Relaxed surfaces of RuMg8Tl3F27N6H24 (P1)

Miller indices refer to the conventional cell with roughly a = 9.2 Å, b = 9.2 Å, c = 9.2 Å, alpha = 66.4°, beta = 66.4°, gamma = 66.4°. A slab's termination, or an adsorbate's site, needn't be the most stable one. Unless it was free, the lattice is the bulk crystal's, which may come from another functional.

A (110) slab (54 F, 48 H, 16 Mg, 12 N, 2 Ru and 6 Tl atoms), relaxed in r2SCAN with the first 62 atoms held:
138
Lattice="9.1076 0 0 -0.0008 9.9662 0 0 0 28.8901" pbc="T T F"
H 4.964 0.901 11.53
H 1.663 1.555 11.826
F 4.62 4.929 11.758
Mg 0.008 4.991 11.798
N 4.57 9.962 11.802
F 7.309 0.865 12.081
H 0.172 2.225 12.112
F 7.299 5.791 12.15
H 5.304 9.369 12.195
H 3.843 0.124 12.512
N 0.922 1.665 12.524
Mg 5.48 6.579 12.492
F 0.881 6.661 12.556
H 0.561 0.75 12.802
F 3.647 2.548 12.941
F 3.646 7.379 12.892
Mg 1.888 8.288 13.25
F 6.326 8.261 13.201
Tl 6.428 3.281 13.303
H 1.287 2.134 13.356
H 3.027 5.818 13.473
H 3.211 4.16 13.643
F 0.103 9.152 13.583
F 0.056 4.201 13.666
F 2.785 0.014 13.949
H 8.763 6.755 13.903
Ru 7.311 0.001 14.002
H 1.738 4.858 13.95
N 2.749 4.994 14.013
F 5.422 0.871 14.44
F 5.546 5.8 14.388
H 7.306 6.233 14.543
Mg 3.614 1.694 14.779
F 8.309 1.686 14.786
N 8.206 6.671 14.757
H 3.026 5.136 14.987
F 1.823 2.524 15.09
F 1.82 7.534 15.135
H 8.031 7.597 15.159
H 8.722 6.093 15.424
F 4.564 3.322 15.513
Mg 0.034 3.364 15.523
Tl 4.61 8.318 15.492
H 0.393 0.588 15.595
H 1.108 9.049 15.778
F 7.322 4.151 15.934
F 7.354 9.063 15.925
H 6.132 1.469 16.003
F 0.887 5.035 16.233
Mg 5.489 4.96 16.245
N 0.923 9.95 16.227
H 1.819 0.42 16.46
F 3.59 0.828 16.62
F 3.647 5.797 16.556
N 6.406 1.628 16.975
H 7.415 1.787 17.033
Mg 1.839 6.665 16.952
F 6.358 6.617 17.068
H 0.376 9.813 17.079
F 9.092 2.446 17.34
H 5.928 2.457 17.336
F 0.007 7.426 17.411
H 4.962 2.033 7.041
F 0.315 5.548 7.155
H 3.539 1.369 7.756
F 2.018 0.966 7.885
N 4.47 1.845 7.906
F 4.745 6.879 8.094
Tl 0.797 3.247 8.306
Mg 8.976 6.877 8.306
H 4.241 2.743 8.404
H 5.071 1.274 8.507
F 7.315 2.68 8.535
F 7.286 7.692 8.468
H 5.745 5.63 8.638
H 6.608 4.115 8.839
F 0.999 8.298 8.877
Mg 5.495 8.346 9.027
H 3.553 6.536 9.09
F 3.616 3.925 9.251
N 6.259 4.993 9.281
F 3.722 9.182 9.348
F 6.299 0.124 9.476
Mg 1.868 0.038 9.561
H 7.056 5.476 9.696
H 2.126 7.204 9.685
N 2.855 6.512 9.877
F 0.012 0.839 9.973
H 5.621 4.745 10.037
H 2.475 5.575 9.998
F 9.004 5.847 9.967
Mg 7.32 1.715 10.178
F 2.709 1.592 10.538
H 3.33 6.78 10.734
F 5.49 2.445 10.837
F 5.501 7.482 10.772
Mg 3.596 3.286 11.049
Tl 8.274 8.432 10.958
H 4.162 9.536 10.955
F 8.209 3.289 11.196
F 1.827 9.079 11.447
F 1.824 4.209 11.453
H 6.151 0.796 17.518
Tl 2.732 3.527 17.5
Mg 7.298 8.242 17.746
F 2.677 8.308 17.771
H 7.968 4.483 17.909
F 5.436 4.024 18.046
F 5.54 9.19 18.091
H 8.575 5.933 18.368
Mg 3.701 9.854 18.419
H 5.103 6.634 18.549
F 8.266 9.886 18.488
N 8.324 5.003 18.716
F 1.949 5.873 18.74
F 1.669 0.655 18.987
Mg 8.981 1.605 19.063
H 0.053 4.551 19.088
H 3.725 6.029 19.283
F 4.671 1.545 19.352
N 4.618 6.514 19.446
H 7.593 5.066 19.469
F 7.378 7.613 19.588
F 7.234 2.146 19.749
Ru 2.747 2.281 19.794
Mg 5.638 3.279 19.838
H 4.394 7.448 19.823
Tl 1.077 7.981 19.954
H 5.255 5.966 20.056
F 0.787 2.833 20.216
F 3.744 9.04 20.202
H 6.562 0.456 20.4
H 6.778 8.728 20.378
F 6.447 4.82 20.544
F 3.959 3.671 20.7
H 5.245 9.424 20.701
N 6.274 9.549 20.854
H 6.486 9.588 21.843

A (110) slab (54 F, 48 H, 16 Mg, 12 N, 2 Ru and 6 Tl atoms), relaxed in r2SCAN with the first 62 atoms held:
138
Lattice="9.1076 0 0 -0.0008 9.9662 0 0 0 28.8901" pbc="T T F"
H 4.964 0.901 11.53
H 1.663 1.555 11.826
F 4.62 4.929 11.758
Mg 0.008 4.991 11.798
N 4.57 9.962 11.802
F 7.309 0.865 12.081
H 0.172 2.225 12.112
F 7.299 5.791 12.15
H 5.304 9.369 12.195
H 3.843 0.124 12.512
N 0.922 1.665 12.524
Mg 5.48 6.579 12.492
F 0.881 6.661 12.556
H 0.561 0.75 12.802
F 3.647 2.548 12.941
F 3.646 7.379 12.892
Mg 1.888 8.288 13.25
F 6.326 8.261 13.201
Tl 6.428 3.281 13.303
H 1.287 2.134 13.356
H 3.027 5.818 13.473
H 3.211 4.16 13.643
F 0.103 9.152 13.583
F 0.056 4.201 13.666
F 2.785 0.014 13.949
H 8.763 6.755 13.903
Ru 7.311 0.001 14.002
H 1.738 4.858 13.95
N 2.749 4.994 14.013
F 5.422 0.871 14.44
F 5.546 5.8 14.388
H 7.306 6.233 14.543
Mg 3.614 1.694 14.779
F 8.309 1.686 14.786
N 8.206 6.671 14.757
H 3.026 5.136 14.987
F 1.823 2.524 15.09
F 1.82 7.534 15.135
H 8.031 7.597 15.159
H 8.722 6.093 15.424
F 4.564 3.322 15.513
Mg 0.034 3.364 15.523
Tl 4.61 8.318 15.492
H 0.393 0.588 15.595
H 1.108 9.049 15.778
F 7.322 4.151 15.934
F 7.354 9.063 15.925
H 6.132 1.469 16.003
F 0.887 5.035 16.233
Mg 5.489 4.96 16.245
N 0.923 9.95 16.227
H 1.819 0.42 16.46
F 3.59 0.828 16.62
F 3.647 5.797 16.556
N 6.406 1.628 16.975
H 7.415 1.787 17.033
Mg 1.839 6.665 16.952
F 6.358 6.617 17.068
H 0.376 9.813 17.079
F 9.092 2.446 17.34
H 5.928 2.457 17.336
F 0.007 7.426 17.411
H 4.989 2.055 7.072
F 2.077 0.965 7.832
H 3.556 1.398 7.792
N 4.484 1.895 7.935
F 6.919 7.496 8.249
H 4.25 2.804 8.399
F 7.361 2.643 8.538
Mg 8.781 7.079 8.496
H 5.095 1.379 8.572
Tl 0.859 3.163 8.582
F 0.976 8.365 8.725
H 6.45 5.683 8.84
H 6.783 4.005 8.987
F 3.756 9.043 9.14
H 2.583 6.587 9.213
Mg 5.565 8.511 9.173
F 3.715 4.057 9.26
F 6.395 0.173 9.444
H 5.252 4.625 9.383
N 6.27 4.841 9.38
Mg 1.856 0.022 9.498
F 0.064 0.873 9.919
F 9.009 5.862 9.91
N 2.733 6.542 10.215
Mg 7.358 1.729 10.256
H 6.574 5.003 10.342
F 2.75 1.604 10.413
H 3.734 6.562 10.42
H 2.343 5.66 10.599
H 2.3 7.367 10.649
F 5.435 7.352 10.644
F 5.476 2.412 10.697
F 8.292 3.334 11.036
H 4.128 9.531 10.993
Mg 3.665 3.288 11.095
F 1.829 4.236 11.306
Tl 8.252 8.452 11.299
F 1.855 8.995 11.316
H 6.138 0.799 17.524
F 2.768 8.268 17.674
Tl 2.752 3.225 17.846
Mg 7.346 8.27 17.804
F 5.483 4.009 18.01
H 7.739 4.756 17.952
F 5.521 9.168 17.986
F 8.313 9.928 18.427
Mg 3.636 9.895 18.504
H 5.314 6.694 18.631
N 8.136 5.032 18.847
H 8.473 5.991 18.782
F 1.804 0.774 18.873
F 1.941 5.791 18.881
Mg 0.012 1.606 19.078
H 8.907 4.416 19.1
F 4.626 1.532 19.18
H 3.885 6.062 19.202
N 4.748 6.534 19.466
H 7.425 4.973 19.62
F 7.348 7.65 19.61
F 7.283 2.118 19.733
Mg 5.519 3.143 19.787
H 4.468 7.432 19.887
F 0.838 3.127 19.984
H 5.282 5.931 20.119
F 3.78 9.011 20.22
F 3.716 3.761 20.34
H 6.591 0.505 20.405
H 6.778 8.774 20.412
Tl 1.2 8.103 20.506
F 6.273 4.621 20.653
Ru 1.95 4.774 20.663
H 5.252 9.477 20.707
N 6.28 9.607 20.867
F 0.309 5.739 21.082
F 2.881 6.326 21.392
H 6.479 9.651 21.859

A (010) slab (54 F, 48 H, 16 Mg, 12 N, 2 Ru and 6 Tl atoms), relaxed in r2SCAN with the first 62 atoms held:
138
Lattice="9.1076 0 0 3.6519 8.3435 0 0 0 30.0154" pbc="T T F"
Mg 3.643 0.388 11.663
F 5.512 4.625 11.677
H 8.667 4.581 11.697
H 8.482 6.242 11.716
F 8.162 0.452 11.77
F 9.103 7.895 12.123
Tl 2.777 3.784 12.199
H 5.628 2.198 12.334
F 6.342 7.182 12.541
F 9.103 3.056 12.571
Mg 10.945 7.146 12.608
H 7.119 1.569 12.701
H 1.312 0.94 13.049
N 6.378 2.194 13.029
F 3.67 6.414 13.071
H 6.743 3.141 13.15
F 3.657 1.361 13.407
Mg 5.49 5.614 13.458
F 10.02 5.581 13.485
H 4.174 8.03 13.795
N 0.919 0.619 13.938
H 6.017 1.87 13.93
F 7.279 4.766 13.873
H 9.299 1.264 14.259
F 4.657 4.021 14.363
Mg 9.07 4.02 14.353
F 10.953 8.084 14.409
H 1.653 0.58 14.648
F 1.77 3.257 14.811
Tl 8.192 7.382 14.808
Ru 3.659 2.386 15.247
F 8.24 2.351 15.205
H 2.481 4.868 15.264
F 5.44 6.524 15.279
H 11.384 6.528 15.267
H 3.763 5.883 15.624
F 5.559 1.563 15.65
H 5.849 4.015 15.727
N 2.754 5.743 15.717
F 2.675 0.725 16.138
Mg 7.345 0.78 16.145
F 9.046 4.98 16.146
H 7.275 4.608 16.378
N 6.38 4.161 16.589
H 2.493 5.689 16.706
F 3.647 8.294 16.66
H 6.565 3.263 17.044
F 9.989 7.596 17.035
F 3.703 3.388 17.121
Mg 5.48 7.495 17.063
H 5.832 4.762 17.208
Tl 10.066 2.596 17.459
F 7.3 6.75 17.491
H 5.112 0.389 17.765
H 4.38 1.899 17.839
F 7.276 1.842 17.876
F 4.62 5.922 17.949
Mg 9.116 5.991 17.923
N 4.555 1.024 18.342
F 10.965 5.216 18.316
H 12.135 7.828 18.259
H 3.655 0.591 18.566
H 7.903 2.523 7.04
F 7.91 8.002 7.178
H 9.076 3.68 7.517
H 7.361 4.034 7.454
F 10.53 3.981 7.456
N 8.07 3.328 7.634
H 2.549 0.96 7.816
F 5.351 7.488 7.784
Ru 12.452 8.053 7.81
Tl 6.256 0.185 7.948
H 2.197 2.64 7.857
F 2.853 6.21 7.892
H 3.754 2.062 8.2
F 5.409 2.364 8.242
N 2.745 1.851 8.269
Mg 7.145 6.743 8.416
H 7.911 3.049 8.619
F 9.016 5.998 8.655
F 6.319 5.08 8.905
F 9.257 1.113 9.055
Mg 10.884 4.991 9.1
H 2.496 1.771 9.254
H 4.753 6.77 9.454
F 3.593 4.244 9.564
Mg 5.418 3.503 9.879
F 7.232 7.831 9.944
F 9.977 3.541 10.054
F 7.297 2.781 10.251
H 8.5 5.433 10.27
N 4.494 6.852 10.435
H 3.474 6.733 10.532
F 10.996 6.181 10.762
H 4.799 7.755 10.805
F 4.561 2.007 10.908
Mg 9.043 2.014 10.888
H 4.947 6.092 10.951
N 8.207 5.375 11.248
F 1.766 1.162 11.28
H 7.198 5.239 11.317
F 1.91 0.201 18.838
Mg 3.656 4.392 18.851
F 8.244 4.399 18.894
H 5.056 1.234 19.206
N 11.869 7.794 19.241
H 10.857 7.669 19.305
F 5.429 3.615 19.403
H 3.223 6.978 19.641
F 9.208 7.002 19.627
H 8.521 0.322 19.695
Mg 7.256 2.791 19.674
F 2.73 2.854 19.692
F 9.069 1.902 20.164
H 9.363 4.378 20.394
Mg 1.946 1.242 20.574
F 6.331 1.249 20.586
F 3.517 5.506 20.568
Tl 6.571 6.034 20.581
H 10.775 5.132 20.772
F 3.74 0.514 21.077
N 9.966 4.659 21.173
H 4.747 3.256 21.283
Mg 9.134 7.985 21.297
F 7.354 3.619 21.442
F 4.618 8.121 21.557
H 10.307 3.809 21.656
H 9.415 5.309 21.777
F 10.947 7.519 22.023
Mg 3.53 6.698 22.095
F 1.785 2.339 22.216
H 3.489 2.738 22.271
N 4.427 3.177 22.254
F 8.437 6.537 22.286
H 5.098 2.599 22.744
H 4.368 4.129 22.715
Tl 8.44 1.837 22.78
F 4.108 5.51 23.35

A (001) slab (54 F, 48 H, 16 Mg, 12 N, 2 Ru and 6 Tl atoms), relaxed in r2SCAN with the first 65 atoms held:
138
Lattice="9.1095 0 0 -3.656 8.3417 0 0 0 30.2326" pbc="T T F"
N 8.197 0.58 11.459
F 1.779 4.77 11.52
H -1.074 4.793 11.553
Mg 1.802 2.747 11.851
F 6.355 2.717 11.921
F 0.018 7.02 11.926
H 7.46 0.076 11.961
H -0.543 1.335 12.041
F 1.831 0.783 12.333
Tl 4.554 4.942 12.383
H 4.191 0.274 12.657
H 5.321 1.512 12.757
F -0.002 2.907 12.76
Mg -1.812 7.16 12.795
F 2.771 7.228 12.783
H 1.088 5.091 13.137
N 4.572 1.016 13.249
F -1.765 5.15 13.163
H 3.834 1.688 13.475
F 2.729 3.125 13.6
Mg 7.334 3.179 13.653
F 5.497 7.334 13.734
H 4.932 0.591 14.107
N 0.928 5.348 14.116
F 7.326 1.227 14.18
H 0.399 6.222 14.166
F 5.565 3.391 14.585
H 0.39 4.618 14.591
H 1.836 5.463 14.572
F -0.863 7.506 14.552
Mg 3.65 7.61 14.584
Tl 0.978 1.391 15.028
F 3.591 5.64 14.987
H 6.079 6.436 15.205
F -0.85 3.586 15.419
F 1.813 7.794 15.432
Ru 3.64 3.569 15.467
H 6.076 4.809 15.546
H 6.857 1.651 15.901
N 6.357 5.73 15.892
F 3.694 1.521 15.969
H -1.739 5.759 16.026
Mg -0.004 7.885 16.346
F 4.56 7.957 16.345
F 1.755 3.769 16.386
H 5.367 1.739 16.627
N 6.375 1.802 16.79
F -0.055 5.922 16.755
H 5.908 5.924 16.79
H 6.613 2.723 17.168
Mg -0.037 3.963 17.247
F 4.54 3.955 17.337
F -1.818 8.071 17.255
H 6.666 1.09 17.464
F 0.052 1.976 17.698
Tl 2.729 6.132 17.653
H 1.824 2.099 18.101
H 3.294 2.901 18.112
F 7.255 4.114 18.099
Mg -3.642 8.319 18.107
F 0.855 8.328 18.124
H 3.235 1.286 18.484
F 5.46 6.329 18.511
N 2.734 2.173 18.562
H -1.294 6.944 18.595
H 6.01 0.279 7.204
Ru -0.933 5.146 7.245
F -0.481 3.279 7.268
F 1.598 1.662 7.581
F 4.332 5.952 7.583
H 3.328 7.206 7.586
H 1.665 7.222 7.807
N 2.498 7.82 7.812
H 2.524 3.094 7.865
H 3.485 4.56 7.925
F -2.083 6.225 8.325
F 4.64 1.824 8.427
N 2.778 3.953 8.388
F 0.581 5.819 8.355
Mg -0.038 1.776 8.525
H 1.941 4.518 8.539
H 2.593 8.191 8.764
F 5.237 8.245 8.839
Tl 2.85 0.327 9.321
F 7.301 2.067 9.306
H 3.144 3.655 9.295
Mg 5.234 6.313 9.271
F 5.509 4.349 9.743
Mg 5.472 2.341 10.071
F 0.824 2.49 10.13
H -0.588 5.396 10.071
F 3.451 6.427 10.143
H 7.165 4.435 10.179
H -0.397 3.773 10.412
F 5.475 0.269 10.514
N -0.993 4.596 10.549
H 7.797 0.99 10.61
F 3.593 2.586 10.918
F -2.836 6.765 11.04
Mg 1.856 6.752 11.187
H 5.287 8.259 11.224
F 7.274 0.226 18.98
F 0.876 4.397 19.028
Mg 5.469 4.347 19.05
H -0.154 5.835 19.165
N -0.894 6.498 19.421
H 2.594 2.415 19.549
F 5.439 2.407 19.608
F 0.902 0.306 19.838
Mg 5.442 0.394 19.854
F 3.685 4.594 19.88
H -1.65 5.979 19.872
H -0.509 7.215 20.037
F 1.788 6.74 20.394
Tl -0.92 2.34 20.733
Mg 1.908 4.707 20.749
F 6.402 4.917 20.742
H 4.997 6.812 20.662
F 3.673 0.503 20.832
F 1.989 2.707 21.154
H 3.782 7.742 21.337
H 4.881 2.873 21.428
Mg 1.848 0.739 21.457
N 4.543 7.073 21.536
F 6.287 0.64 21.606
F 0.156 4.975 21.747
H 4.114 6.236 21.965
H 5.19 7.606 22.141
F -1.568 7.228 22.228
Mg -1.616 5.347 22.256
N 4.673 3.091 22.41
F 2.844 5.161 22.432
F 0.319 0.902 22.522
H 3.878 3.754 22.452
H 4.441 2.219 22.868
H 5.511 3.533 22.883
Tl 1.337 7.195 22.953
F 6.665 4.334 23.522

A (100) slab (54 F, 48 H, 16 Mg, 12 N, 2 Ru and 6 Tl atoms), relaxed in r2SCAN with the first 62 atoms held:
138
Lattice="9.1076 0 0 -3.6527 8.3451 0 0 0 30.0898" pbc="T T F"
H -0.626 1.518 11.676
Mg 1.827 2.759 11.7
F 6.335 2.757 11.805
F 0.017 6.893 11.809
H 4.828 8.241 12.033
F 1.894 0.773 12.207
Tl 4.538 4.952 12.238
H 3.654 0.907 12.648
F -0.006 2.916 12.581
Mg -1.816 7.127 12.643
H 5.11 1.732 12.684
F 2.689 7.181 12.697
F -1.808 5.133 13.025
H 5.07 0.117 13.062
N 4.553 0.997 13.127
H 0.52 5.736 13.15
F 2.673 3.194 13.473
Mg 7.343 3.172 13.524
F 5.449 7.377 13.5
H 1.652 4.663 13.761
F 7.274 1.209 14.045
N 0.917 5.333 14.002
H 4.378 1.228 14.11
F 5.558 3.421 14.416
Mg 3.642 7.578 14.434
H 0.19 4.839 14.528
F -0.947 7.457 14.464
H 1.31 6.091 14.565
Tl 0.957 1.392 14.887
F 3.655 5.628 14.865
H 6.015 4.981 15.203
F -0.869 3.622 15.298
Ru 3.657 3.571 15.319
H -1.99 6.245 15.266
F 1.81 7.664 15.318
H 6.563 1.599 15.644
F 3.701 1.489 15.742
N 6.376 5.751 15.772
H 5.626 6.416 15.975
Mg -0.005 7.88 16.212
F 4.594 7.898 16.208
F 1.769 3.74 16.279
N 6.378 1.777 16.635
H 6.741 5.364 16.644
H 5.847 2.645 16.742
F -0.006 5.943 16.729
H 5.831 1.011 17.034
H 7.273 1.851 17.123
F 4.656 3.949 17.139
Mg -0.039 3.96 17.142
F -1.797 8.165 17.151
F -0.063 1.966 17.547
Tl 2.775 6.091 17.533
H 2.479 2.844 17.692
F 0.966 8.314 17.932
F -1.831 4.206 17.993
Mg 5.462 8.32 18.006
H 2.491 1.226 18.066
N 2.752 2.159 18.4
H -0.442 6.343 18.441
F 5.51 6.349 18.488
H 3.762 2.207 18.562
H 2.871 7.809 6.798
F 1.392 1.92 7.228
F 4.218 6.113 7.521
H 5.867 0.768 7.719
N 2.771 8.247 7.708
H 1.958 3.938 7.838
F -0.094 4.058 7.831
Tl 2.683 0.288 7.944
H 3.354 4.966 7.927
Ru -0.376 6.114 7.856
F -2.257 5.816 7.983
H 7.376 0.049 8.08
F 4.469 1.852 8.266
H 3.44 3.304 8.264
N 2.831 4.127 8.326
H 2.334 7.567 8.335
Mg -0.083 2.147 8.46
F 9.028 0.116 8.634
F 7.201 2.22 9.047
F 1.135 6.32 9.06
Mg 5.253 6.271 9.143
H 2.621 4.299 9.309
H -1.176 4.254 9.499
F 5.335 4.338 9.645
F 0.948 2.397 10.003
Mg 5.377 2.367 9.99
F 3.594 6.604 10.127
F 5.523 0.392 10.456
H 8.784 0.387 10.481
N -1.078 4.558 10.464
H -1.545 5.469 10.58
H -0.092 4.611 10.741
F -2.698 6.736 10.778
F 3.624 2.589 10.892
H -1.576 3.883 11.049
Mg 1.816 6.788 10.97
H 7.24 0.53 11.089
F 1.733 4.758 11.244
N 8.239 0.588 11.319
F 0.916 4.324 18.913
Mg 5.502 4.349 18.915
F 7.303 0.149 18.958
H -1.905 6.495 19.188
H 2.279 2.372 19.28
F 5.441 2.363 19.292
N -0.892 6.509 19.337
F 0.887 0.361 19.706
Mg 5.428 0.381 19.717
H -0.583 7.405 19.725
F 3.722 4.508 19.821
H -0.589 5.754 19.948
F 1.766 6.747 20.237
H 4.043 7.435 20.51
F 3.605 0.525 20.592
Tl -0.964 2.343 20.579
Mg 1.888 4.7 20.634
F 6.367 4.875 20.654
H 5.286 6.445 20.9
F 1.933 2.707 21.072
Mg 1.809 0.742 21.34
N 4.538 7.013 21.299
H 4.422 3.573 21.374
F 6.123 0.775 21.511
F 0.072 4.964 21.569
H 3.889 6.37 21.796
H 4.927 7.785 21.883
H 5.074 2.165 22
F -1.579 7.249 22.085
N 4.665 3.083 22.242
Mg -1.678 5.371 22.163
F 0.217 0.869 22.348
F 2.741 5.281 22.303
H 3.8 2.998 22.765
H 5.371 3.648 22.789
Tl 1.314 7.264 22.835
F 6.529 4.46 23.455
